Relaxed surfaces of Pb3V2O8 (P21/c)

Miller indices refer to the conventional cell with roughly a = 7.5 Å, b = 6.3 Å, c = 9.4 Å, beta = 114.8°. A slab's termination, or an adsorbate's site, needn't be the most stable one. Unless it was free, the lattice is the bulk crystal's, which may come from another functional.

A (100) slab (32 O, 12 Pb and 8 V atoms), relaxed in r2SCAN:
52
Lattice="6.3312 0 0 0 9.4112 0 0 0 26.5401" pbc="T T F"
Pb 3.787 1.48 7.452
Pb 5.709 6.186 7.452
O 6.083 1.673 7.748
O 3.414 6.378 7.748
O 1.458 3.986 7.985
O 1.708 8.691 7.985
O 5.05 4.18 8.3
O 4.447 8.885 8.3
V 0.112 3.151 8.562
V 3.054 7.856 8.562
O 3.386 2.011 9.569
O 6.111 6.717 9.569
Pb 3.059 4.689 9.717
Pb 0.106 9.394 9.717
O 0.351 2.735 10.18
O 2.815 7.44 10.18
V 3.288 1.563 11.249
V 6.209 6.269 11.249
O 1.94 0.548 11.585
O 1.225 5.254 11.585
O 4.679 0.761 11.732
O 4.818 5.467 11.732
O 3.001 3.026 12.114
O 0.165 7.731 12.114
Pb 0.635 3.176 12.512
Pb 2.531 7.882 12.512
Pb 3.801 4.662 14.028
Pb 5.696 9.367 14.028
O 3.33 0.107 14.426
O 6.166 4.812 14.426
O 1.652 2.371 14.808
O 1.513 7.077 14.808
O 4.391 2.584 14.955
O 5.106 7.29 14.955
V 3.043 1.569 15.291
V 0.122 6.275 15.291
O 5.98 0.398 16.361
O 3.516 5.103 16.361
Pb 6.225 3.149 16.823
Pb 3.272 7.855 16.823
O 2.945 1.121 16.971
O 0.22 5.827 16.971
V 3.277 4.687 17.978
V 6.219 9.393 17.978
O 1.884 3.658 18.241
O 1.282 8.364 18.241
O 4.623 3.852 18.555
O 4.874 8.558 18.555
O 0.248 1.459 18.792
O 2.917 6.165 18.792
Pb 2.544 1.652 19.089
Pb 0.622 6.358 19.089

A (001) slab (32 O, 12 Pb and 8 V atoms), relaxed in r2SCAN:
52
Lattice="6.3312 0 0 0 7.4592 0 0 0 32.3073" pbc="T T F"
Pb 3.12 5.618 7.664
O 3.135 0.59 8.071
O 3.357 3.356 8.083
V 3.204 1.963 9.019
O 1.754 5.537 9.533
O 4.453 5.846 9.571
Pb 6.296 0.216 10.055
O 1.785 2.008 10.057
O 4.537 1.843 10.173
V 3.082 5.66 10.618
Pb 5.758 3.785 11.41
O 3.393 4.267 11.604
O 2.846 6.94 11.675
O 6.095 6.181 12.061
Pb 2.675 1.842 12.187
O 0.178 1.371 12.263
V 6.267 7.409 13.234
O 5.165 3.8 13.751
O 1.599 3.516 13.887
Pb 3.244 5.422 14.067
O 4.896 7.456 14.225
O 1.31 7.214 14.258
V 0.18 3.588 14.82
Pb 3.819 1.769 15.813
O 6.202 2.166 15.758
O 0.322 4.843 15.957
O 3.487 4.147 16.35
O 3.036 6.824 16.549
Pb 0.654 7.221 16.494
V 3.345 5.402 17.487
O 4.476 1.776 18.049
O 1.73 1.534 18.082
Pb 0.079 3.569 18.24
O 4.765 5.474 18.42
O 1.999 5.19 18.556
V 3.101 1.581 19.073
O 3.343 0.16 20.045
Pb 5.84 7.149 20.12
O 2.929 2.81 20.247
O 6.012 2.05 20.633
O 0.228 4.723 20.703
Pb 2.593 5.205 20.898
V 6.248 3.331 21.689
O 1.371 7.147 22.134
Pb 3.13 1.315 22.252
O 4.95 6.982 22.251
O 1.287 3.145 22.737
O 4.919 3.454 22.775
V 0.038 7.027 23.288
O 6.3 0.941 24.236
O 0.191 5.634 24.225
Pb 6.285 3.372 24.643

A (11-1) slab (48 O, 18 Pb and 12 V atoms), relaxed in r2SCAN:
78
Lattice="9.2333 0 0 -2.8333 9.3646 0 0 0 28.5277" pbc="T T F"
O 4.09 0.132 7.462
O 7.018 5.056 7.472
Pb 2.898 7.896 7.624
O 1.687 1.382 7.959
Pb 6.395 2.786 8.207
O 4.97 6.757 8.246
V 3.151 0.978 8.582
V 6.323 5.885 8.737
O 6.561 0.153 9.16
O 4.075 2.358 9.197
O 0.447 5.018 9.533
O -1.858 7.005 9.594
O 8.14 2.576 9.684
Pb -2.614 9.266 9.653
Pb 3.272 4.443 9.824
O 5.774 4.532 9.752
O 2.355 7.297 9.832
O -0.101 9.338 9.994
V 0.035 3.647 10.431
V 3.328 8.582 10.557
O 1.519 2.881 10.814
Pb 0.204 6.923 10.84
O 4.779 8.03 11.222
O 5.265 0.009 11.761
O -0.812 4.214 11.834
Pb 2.945 1.247 11.95
Pb 6.357 3.051 11.885
O 0.821 0.131 12.022
O 4.011 4.329 12.038
O 1.679 5.671 12.618
Pb 6.163 6.776 12.822
O 7.708 1.427 13.041
V 3.138 5.181 13.261
V -0.05 0.705 13.42
O 4.069 6.533 13.83
O 6.47 4.374 13.901
O 0.943 1.83 14.212
O 0.453 9.266 14.182
Pb 0 4.28 14.264
O -0.943 6.731 14.316
O 5.947 8.659 14.346
Pb 3.2 8.963 14.264
O 2.764 4.187 14.627
O 5.164 2.027 14.698
V 0.05 7.856 15.108
V 6.095 3.38 15.267
O 1.525 7.134 15.487
Pb 3.07 1.784 15.706
O 7.554 2.889 15.91
O 5.222 4.232 16.489
O -0.821 8.43 16.506
Pb 2.876 5.509 16.643
Pb 6.288 7.313 16.578
O 0.812 4.347 16.694
O 3.969 8.552 16.767
O 4.455 0.531 17.306
Pb -0.204 1.637 17.688
O -1.519 5.68 17.714
V 3.072 9.343 17.97
V -0.035 4.914 18.096
O 6.501 8.587 18.534
O 6.878 1.264 18.696
Pb 5.961 4.117 18.704
O 3.459 4.029 18.775
O 1.093 5.985 18.844
O 1.858 1.555 18.934
Pb -0.219 8.659 18.875
O -0.447 3.543 18.995
O 5.159 6.202 19.331
O 2.672 8.408 19.367
V 2.91 2.676 19.791
V 6.082 7.583 19.946
O 4.263 1.804 20.282
Pb 2.838 5.775 20.321
O -1.687 7.178 20.568
Pb 6.335 0.664 20.904
O 2.215 3.504 21.056
O 5.143 8.429 21.066

A (010) slab (32 O, 12 Pb and 8 V atoms), relaxed in r2SCAN:
52
Lattice="7.4592 0 0 3.5072 8.5412 0 0 0 27.0723" pbc="T T F"
O 3.657 4.311 7.341
O 7.531 4.57 7.52
Pb 3.815 2.248 8.182
O 6.114 2.309 8.45
V 7.405 3.415 8.69
V 3.667 5.143 8.824
O 4.955 6.25 8.932
O 1.364 2.424 8.955
Pb 10.873 8.415 8.999
O 9.757 6.139 9.071
Pb 7.349 6.475 9.124
O 3.795 3.824 9.973
O 7.254 4.376 10.159
O 9.032 8.484 10.425
O 1.485 0.201 10.697
Pb 1.662 2.447 11.314
O 6.783 1.977 11.818
O 6.742 6.741 11.754
V 5.514 0.848 11.873
Pb 5.541 4.256 11.951
O 4.071 1.749 12.139
V 5.327 7.661 12.05
O 4.067 6.554 12.207
Pb 9.133 6.066 12.544
O 9.168 8.291 13.198
O 1.924 0.106 13.44
O 7.407 4.377 13.633
O 3.685 4.02 13.874
Pb 3.649 1.795 14.528
O 6.043 2.284 14.865
O 9.555 6.02 14.933
V 7.303 3.39 15.022
Pb 3.565 8.526 15.121
V 3.538 5.118 15.2
O 1.258 2.47 15.319
O 4.807 6.247 15.254
Pb 7.145 6.718 15.758
O 6.969 4.472 16.375
O 3.549 4.213 16.648
O 1.771 0.106 16.914
O 9.278 8.095 17.099
Pb 1.866 2.204 17.948
O 4.274 1.869 18.001
O 6.931 1.979 18.141
Pb 5.39 4.144 18.073
O 6.847 6.695 18.117
V 5.643 0.872 18.248
V 5.429 7.685 18.382
O 4.138 6.58 18.622
Pb 9.298 6.519 18.891
O 2.048 0.299 19.552
O 5.633 0.041 19.731
